Relaxed structures from a DFT study of S substituting for Co at the coincidence interface of CoAl(110) with Si-terminated 3C-SiC(111)

They can include metastable forms and reference structures, such as a clean host or a free molecule. Learned potentials proposed many of the starting structures, and made any amorphous part.

A slab (Al56C44Co55SSi44, net moment 3.8 μB), relaxed in r2SCAN with the first 38 atoms held:
200
Lattice="0 7.9847 0 -11.2921 0 0 0 0 35.11" pbc="T T F"
Si -11.187 0.045 14.008
Si -6.07 1.523 14.032
Si -9.134 2.209 14.029
Si -0.865 2.932 14.034
Si -3.974 3.649 14.024
Si -7.078 4.422 14.046
Si -10.122 5.13 14.016
Si -8.123 7.303 14.042
Si -2.944 0.818 14.053
Si -1.914 5.816 14.061
Si -5.025 6.6 14.153
C -10.834 1.752 14.62
C -8.781 3.946 14.565
C -4.68 0.401 14.7
C -7.77 1.037 14.666
C -2.584 2.525 14.655
C -5.688 3.203 14.692
C -0.515 4.695 14.684
C -6.773 6.158 14.713
C -9.86 6.859 14.686
C -1.639 7.537 14.672
C -3.655 5.357 14.825
Co -10.761 5.861 16.419
Co -2.365 6.054 16.444
Co -5.13 1.89 16.463
Al -9.284 3.845 16.522
Al -6.524 7.85 16.493
Al -9.372 7.861 16.482
Al -0.927 0.012 16.556
Co -7.895 1.794 16.568
Co -10.766 1.88 16.614
Co -2.351 2.011 16.609
Al -6.412 3.842 16.59
Al -0.85 3.897 16.56
Al -3.637 3.96 16.584
Co -7.697 5.817 16.551
Co -5.023 5.9 16.621
Al -3.747 7.962 16.569
Si -2.928 0.619 6.514
Si -5.999 1.348 6.52
Si -9.077 2.068 6.508
Si -0.87 2.793 6.502
Si -3.948 3.526 6.508
Si -7.023 4.25 6.508
Si -10.111 4.974 6.499
Si -1.896 5.708 6.504
Si -4.977 6.436 6.509
Si -8.056 7.156 6.509
Si -11.141 7.879 6.505
C -4.642 0.17 7.134
C -7.717 0.893 7.125
C -10.799 1.618 7.109
C -2.589 2.346 7.112
C -5.664 3.075 7.122
C -8.746 3.798 7.106
C -0.539 4.52 7.105
C -3.616 5.254 7.112
C -6.695 5.977 7.115
C -9.778 6.698 7.107
C -1.566 7.429 7.122
Si -4.649 0.193 9.03
Si -7.725 0.918 9.022
Si -10.808 1.645 9.006
Si -2.596 2.373 9.009
Si -5.671 3.102 9.019
Si -8.752 3.823 9.004
Si -0.544 4.545 9.002
Si -3.621 5.279 9.014
Si -6.699 6.001 9.015
Si -9.785 6.723 9.007
Si -1.575 7.454 9.019
C -9.448 0.458 9.627
C -1.235 1.193 9.629
C -4.311 1.918 9.64
C -7.388 2.644 9.632
C -10.47 3.367 9.62
C -2.262 4.094 9.628
C -5.335 4.826 9.645
C -8.417 5.543 9.629
C -0.215 6.265 9.628
C -3.29 6.996 9.658
C -6.364 7.716 9.656
Si -9.457 0.485 11.515
Si -1.238 1.219 11.519
Si -4.317 1.936 11.529
Si -7.396 2.664 11.522
Si -10.47 3.388 11.512
Si -2.259 4.11 11.518
Si -5.337 4.851 11.542
Si -8.424 5.565 11.52
Si -0.22 6.284 11.518
Si -3.295 7.017 11.558
Si -6.37 7.739 11.554
C -11.182 0.022 12.125
C -6.035 1.481 12.146
C -9.109 2.201 12.125
C -0.894 2.944 12.133
C -3.977 3.663 12.147
C -10.143 5.116 12.128
C -2.952 0.763 12.156
C -7.049 4.39 12.152
C -1.941 5.821 12.166
C -5.005 6.56 12.222
C -8.101 7.285 12.154
Al -9.324 1.876 18.53
Al -6.497 1.878 18.536
Co -10.737 3.902 18.526
Co -7.899 3.865 18.519
Al -9.324 5.871 18.473
Al -0.865 5.915 18.485
Co -7.919 7.844 18.525
Co -10.74 7.87 18.53
Co -5.12 7.891 18.542
Co -2.287 7.928 18.541
Al -3.709 1.912 18.557
Al -0.867 1.917 18.557
Co -5.059 3.891 18.566
Co -2.268 3.93 18.558
Al -6.483 5.871 18.589
Al -3.666 5.921 18.577
Co -10.733 1.899 20.542
Co -7.922 1.893 20.541
Al -9.325 3.891 20.528
Al -6.502 3.888 20.548
Al -0.852 3.903 20.539
Co -10.735 5.889 20.515
Co -7.92 5.875 20.539
Co -2.262 5.905 20.54
Al -9.326 7.877 20.526
Al -6.513 7.881 20.545
Al -0.855 7.89 20.534
Co -5.099 1.898 20.553
Co -2.265 1.903 20.556
Al -3.674 3.901 20.56
Co -5.089 5.892 20.567
Al -3.687 7.894 20.55
Al -9.326 1.897 22.544
Al -0.856 1.898 22.547
Co -10.733 3.897 22.534
Co -7.917 3.892 22.543
Co -2.266 3.898 22.541
Al -9.328 5.888 22.543
Al -0.851 5.892 22.54
Co -10.734 7.884 22.531
Co -7.918 7.884 22.538
Co -5.095 7.89 22.548
Co -2.268 7.884 22.54
Al -6.505 1.897 22.558
Al -3.681 1.898 22.558
Co -5.094 3.89 22.55
Al -6.508 5.888 22.55
Al -3.677 5.893 22.552
Co -10.733 1.897 24.532
Co -7.913 1.896 24.548
Co -2.276 1.898 24.543
Al -0.856 3.895 24.539
Co -10.736 5.89 24.54
Co -7.917 5.892 24.546
Co -5.093 5.89 24.536
Co -2.263 5.889 24.536
Al -0.857 7.885 24.538
Co -5.091 1.897 24.571
Al -9.321 3.895 24.552
Al -6.508 3.894 24.552
Al -3.68 3.893 24.552
Al -9.323 7.884 24.552
Al -6.507 7.886 24.552
Al -3.68 7.887 24.551
Al -0.845 1.897 26.546
Co -10.743 3.898 26.513
Co -5.101 3.918 26.532
Co -2.268 3.88 26.516
Co -10.743 7.882 26.513
Co -5.101 7.861 26.531
Co -2.269 7.898 26.515
Al -9.334 1.897 26.565
Al -6.489 1.898 26.589
Al -3.717 1.897 26.631
Co -7.897 3.883 26.558
Al -9.33 5.89 26.578
Al -6.512 5.89 26.57
Al -3.655 5.89 26.566
Al -0.865 5.89 26.576
Co -7.897 7.897 26.56
Co -10.732 1.897 28.536
Co -2.192 1.897 28.504
Co -8.011 1.898 28.63
Al -9.35 3.926 28.583
Al -6.463 3.885 28.635
Al -3.666 3.868 28.562
Al -0.854 3.901 28.606
Co -10.752 5.889 28.559
Co -7.898 5.889 28.573
Co -5.07 5.889 28.563
Co -2.272 5.89 28.567
Al -9.35 7.854 28.585
Al -6.463 7.894 28.636
Al -3.666 7.911 28.562
Al -0.854 7.878 28.605
S -6.32 1.896 30.001
